Relaxed surfaces of Ba3Ru2O9 (R-3m)

Miller indices refer to the conventional cell with roughly a = 5.7 Å, c = 20.6 Å. A slab's termination, or an adsorbate's site, needn't be the most stable one. Unless it was free, the lattice is the bulk crystal's, which may come from another functional.

A (10-14) slab with H added as an adsorbate (24 Ba, 1 H, 72 O and 16 Ru atoms, net moment 0.7 μB), relaxed in r2SCAN with the first 58 atoms held:
113
Lattice="5.6883 9.5072 0 -5.6883 9.5072 0 0 0 30.0517" pbc="T T F"
O -0.054 7.687 6.112
O -0.054 17.194 6.112
O -1.544 5.271 6.831
O 1.444 5.276 6.831
O -1.544 14.779 6.831
O 1.444 14.783 6.831
Ru -0.051 6.16 6.95
Ru -0.051 15.667 6.95
Ba -2.894 12.487 8.03
Ba 2.794 12.487 8.03
O -0.049 2.675 8.154
O -0.049 12.182 8.154
Ba -0.051 9.531 8.431
Ba 5.637 9.531 8.431
O -2.895 9.836 8.487
O 2.793 9.836 8.487
O -0.051 6.793 8.637
O -0.051 16.301 8.637
Ba -2.894 6.518 9.108
Ba 2.794 6.518 9.108
O -1.412 4.384 9.809
O 1.313 4.383 9.81
O -1.412 13.891 9.809
O 1.313 13.89 9.81
Ru -0.05 3.126 9.95
Ru -0.05 12.634 9.95
O -4.359 11.21 10.252
O -1.432 11.212 10.25
O 1.33 11.21 10.252
O 4.256 11.212 10.25
O -4.237 8.478 10.43
O -1.552 8.478 10.428
O 1.451 8.478 10.43
O 4.136 8.478 10.428
Ru -2.895 9.728 10.385
Ru 2.793 9.728 10.385
Ba -0.05 6.262 11.571
Ba -0.05 15.769 11.571
O -2.895 6.162 11.751
O 2.793 6.162 11.751
O -0.05 3.45 11.991
Ba -2.894 12.907 11.992
Ba 2.794 12.907 11.992
O -0.05 12.957 11.991
O -2.893 10.135 12.149
O 2.795 10.135 12.149
Ba -0.05 0.507 12.462
Ba -0.05 10.015 12.462
O -4.239 7.815 13.434
O -1.549 7.814 13.434
O 1.449 7.815 13.434
O 4.139 7.814 13.434
Ru -2.894 6.57 13.538
Ru 2.794 6.57 13.538
O -1.473 5.107 13.773
O 1.372 5.107 13.773
O -1.473 14.614 13.773
O 1.372 14.615 13.773
Ru -0.05 3.644 14.013
Ru -0.049 13.151 14.013
O -1.396 2.399 14.117
O 1.294 2.396 14.118
O -1.394 11.902 14.119
O 1.296 11.907 14.116
Ba -2.895 9.703 15.084
Ba 2.794 9.732 15.096
O -0.004 9.562 15.439
O 5.594 9.561 15.441
O -2.895 6.777 15.561
Ba -0.061 6.815 15.559
O 2.794 6.792 15.628
Ba -0.04 16.321 15.559
O -0.047 4.059 15.801
O -0.053 13.566 15.8
Ba -2.893 13.449 15.976
Ba 2.795 13.464 15.989
O -4.393 11.255 17.112
O -1.395 11.257 17.111
O 1.294 11.258 17.147
Ru -0.041 0.506 17.194
Ru -0.061 10.015 17.192
O 4.296 11.26 17.151
O -4.28 8.522 17.316
O -1.511 8.525 17.315
O 1.43 8.513 17.406
O 4.156 8.514 17.408
Ru 2.794 7.09 17.542
Ru -2.896 7.097 17.595
O -1.53 5.837 17.738
O 1.429 15.343 17.739
O 1.434 5.848 17.783
O -1.535 15.352 17.783
Ba -0.041 3.721 18.457
Ba -0.051 13.224 18.461
O -2.892 12.918 18.949
O 2.8 12.936 18.932
O -0.032 0.407 19.089
O -0.064 9.92 19.088
Ba -2.898 10.2 19.13
Ba 2.792 10.222 19.155
O -2.894 7.543 19.407
Ba -0.137 7.268 19.519
Ba 0.025 16.766 19.525
O 2.801 7.513 19.603
H 2.737 6.67 20.072
Ru 2.807 13.577 20.618
O -1.367 4.93 20.73
O 1.381 5.027 20.734
Ru -2.886 13.51 20.658
O -1.398 14.429 20.747
O 1.318 14.471 20.737
O -2.937 11.981 21.485
O 2.795 12.047 21.455

A (10-14) slab with S added as an adsorbate (24 Ba, 72 O, 16 Ru and 1 S atoms, net moment 1.8 μB), relaxed in r2SCAN with the first 58 atoms held:
113
Lattice="5.6883 9.5072 0 -5.6883 9.5072 0 0 0 30.0517" pbc="T T F"
O -0.054 7.687 6.112
O -0.054 17.194 6.112
O -1.544 5.271 6.831
O 1.444 5.276 6.831
O -1.544 14.779 6.831
O 1.444 14.783 6.831
Ru -0.051 6.16 6.95
Ru -0.051 15.667 6.95
Ba -2.894 12.487 8.03
Ba 2.794 12.487 8.03
O -0.049 2.675 8.154
O -0.049 12.182 8.154
Ba -0.051 9.531 8.431
Ba 5.637 9.531 8.431
O -2.895 9.836 8.487
O 2.793 9.836 8.487
O -0.051 6.793 8.637
O -0.051 16.301 8.637
Ba -2.894 6.518 9.108
Ba 2.794 6.518 9.108
O -1.412 4.384 9.809
O 1.313 4.383 9.81
O -1.412 13.891 9.809
O 1.313 13.89 9.81
Ru -0.05 3.126 9.95
Ru -0.05 12.634 9.95
O -4.359 11.21 10.252
O -1.432 11.212 10.25
O 1.33 11.21 10.252
O 4.256 11.212 10.25
O -4.237 8.478 10.43
O -1.552 8.478 10.428
O 1.451 8.478 10.43
O 4.136 8.478 10.428
Ru -2.895 9.728 10.385
Ru 2.793 9.728 10.385
Ba -0.05 6.262 11.571
Ba -0.05 15.769 11.571
O -2.895 6.162 11.751
O 2.793 6.162 11.751
O -0.05 3.45 11.991
Ba -2.894 12.907 11.992
Ba 2.794 12.907 11.992
O -0.05 12.957 11.991
O -2.893 10.135 12.149
O 2.795 10.135 12.149
Ba -0.05 0.507 12.462
Ba -0.05 10.015 12.462
O -4.239 7.815 13.434
O -1.549 7.814 13.434
O 1.449 7.815 13.434
O 4.139 7.814 13.434
Ru -2.894 6.57 13.538
Ru 2.794 6.57 13.538
O -1.473 5.107 13.773
O 1.372 5.107 13.773
O -1.473 14.614 13.773
O 1.372 14.615 13.773
Ru -0.049 3.645 14.012
Ru -0.051 13.152 14.011
O -1.395 2.401 14.11
O 1.293 2.399 14.111
O -1.393 11.906 14.111
O 1.295 11.908 14.11
Ba -2.894 9.707 15.076
Ba 2.794 9.708 15.082
O -0.043 9.594 15.388
O 5.633 9.594 15.388
O -2.894 6.766 15.554
Ba -0.051 6.816 15.555
O 2.794 6.764 15.551
Ba -0.049 16.323 15.555
O -0.055 4.051 15.796
O -0.045 13.558 15.796
Ba -2.895 13.453 15.993
Ba 2.794 13.46 15.972
Ru -0.051 0.504 17.147
Ru -0.049 10.012 17.147
O -4.403 11.263 17.1
O -1.385 11.263 17.1
O 1.297 11.26 17.106
O 4.292 11.259 17.106
O -4.273 8.521 17.277
O -1.515 8.521 17.276
O 1.411 8.505 17.287
O 4.179 8.505 17.286
Ru -2.894 7.094 17.588
Ru 2.794 7.074 17.582
O -1.541 5.825 17.734
O 1.431 5.82 17.724
O -1.53 15.327 17.723
O 1.44 15.333 17.733
Ba -0.109 3.702 18.482
Ba 0.009 13.21 18.481
O -2.896 12.924 18.89
O -0.037 0.399 19.037
O -0.062 9.906 19.036
Ba -2.894 10.196 19.096
Ba 2.794 10.168 19.105
O 2.791 12.858 19.198
O 2.795 7.506 19.375
O -2.894 7.555 19.37
Ba -0.018 7.273 19.51
Ba -0.081 16.78 19.509
Ru -2.894 13.531 20.581
O 1.31 4.915 20.717
O -1.331 5.211 20.744
Ru 2.793 13.957 20.678
O -1.404 14.415 20.714
O 1.233 14.726 20.754
O -2.896 11.996 21.405
O 2.776 10.981 21.697
S 2.793 12.434 22.153

A (10-14) slab (24 Ba, 72 O and 16 Ru atoms), relaxed in r2SCAN with the first 58 atoms held:
112
Lattice="5.6883 9.5072 0 -5.6883 9.5072 0 0 0 30.0517" pbc="T T F"
O -0.054 7.687 6.112
O -0.054 17.194 6.112
O -1.544 5.271 6.831
O 1.444 5.276 6.831
O -1.544 14.779 6.831
O 1.444 14.783 6.831
Ru -0.051 6.16 6.95
Ru -0.051 15.667 6.95
Ba -2.894 12.487 8.03
Ba 2.794 12.487 8.03
O -0.049 2.675 8.154
O -0.049 12.182 8.154
Ba -0.051 9.531 8.431
Ba 5.637 9.531 8.431
O -2.895 9.836 8.487
O 2.793 9.836 8.487
O -0.051 6.793 8.637
O -0.051 16.301 8.637
Ba -2.894 6.518 9.108
Ba 2.794 6.518 9.108
O -1.412 4.384 9.809
O 1.313 4.383 9.81
O -1.412 13.891 9.809
O 1.313 13.89 9.81
Ru -0.05 3.126 9.95
Ru -0.05 12.634 9.95
O -4.359 11.21 10.252
O -1.432 11.212 10.25
O 1.33 11.21 10.252
O 4.256 11.212 10.25
O -4.237 8.478 10.43
O -1.552 8.478 10.428
O 1.451 8.478 10.43
O 4.136 8.478 10.428
Ru -2.895 9.728 10.385
Ru 2.793 9.728 10.385
Ba -0.05 6.262 11.571
Ba -0.05 15.769 11.571
O -2.895 6.162 11.751
O 2.793 6.162 11.751
O -0.05 3.45 11.991
Ba -2.894 12.907 11.992
Ba 2.794 12.907 11.992
O -0.05 12.957 11.991
O -2.893 10.135 12.149
O 2.795 10.135 12.149
Ba -0.05 0.507 12.462
Ba -0.05 10.015 12.462
O -4.239 7.815 13.434
O -1.549 7.814 13.434
O 1.449 7.815 13.434
O 4.139 7.814 13.434
Ru -2.894 6.57 13.538
Ru 2.794 6.57 13.538
O -1.473 5.107 13.773
O 1.372 5.107 13.773
O -1.473 14.614 13.773
O 1.372 14.615 13.773
Ru -0.05 3.644 14.009
Ru -0.05 13.151 14.009
O -1.395 2.399 14.113
O 1.295 2.4 14.112
O -1.395 11.907 14.112
O 1.295 11.907 14.113
Ba -2.894 9.708 15.086
Ba 2.794 9.706 15.084
O -0.048 0.08 15.397
O -0.053 9.587 15.398
O -2.894 6.763 15.554
Ba -0.05 6.815 15.554
O 2.794 6.764 15.554
Ba -0.05 16.323 15.554
O -0.05 4.053 15.795
O -0.05 13.56 15.795
Ba -2.894 13.46 15.975
Ba 2.794 13.461 15.974
O -4.396 11.244 17.118
O -1.392 11.245 17.118
O 1.292 11.244 17.117
O 4.295 11.244 17.116
Ru -0.052 0.487 17.161
Ru -0.048 9.994 17.162
O -4.275 8.51 17.296
O -1.514 8.51 17.295
O 1.413 8.512 17.295
O 4.175 8.512 17.294
Ru -2.894 7.088 17.597
Ru 2.794 7.089 17.597
O -1.531 5.831 17.737
O 1.432 5.832 17.738
O -1.53 15.339 17.737
O 1.432 15.338 17.737
Ba -0.05 3.697 18.439
Ba -0.051 13.205 18.439
O -2.894 12.932 18.909
O 2.795 12.93 18.906
O -0.05 0.379 19.059
O -0.053 9.885 19.059
Ba -2.894 10.193 19.115
Ba 2.794 10.192 19.117
O -2.894 7.539 19.392
O 2.795 7.54 19.392
Ba -0.051 7.234 19.517
Ba -0.049 16.742 19.516
Ru -2.894 13.566 20.596
Ru 2.793 13.559 20.596
O -1.401 4.938 20.718
O 1.299 4.942 20.717
O 1.301 14.449 20.716
O -1.4 14.452 20.716
O -2.892 12.038 21.432
O 2.789 12.028 21.426
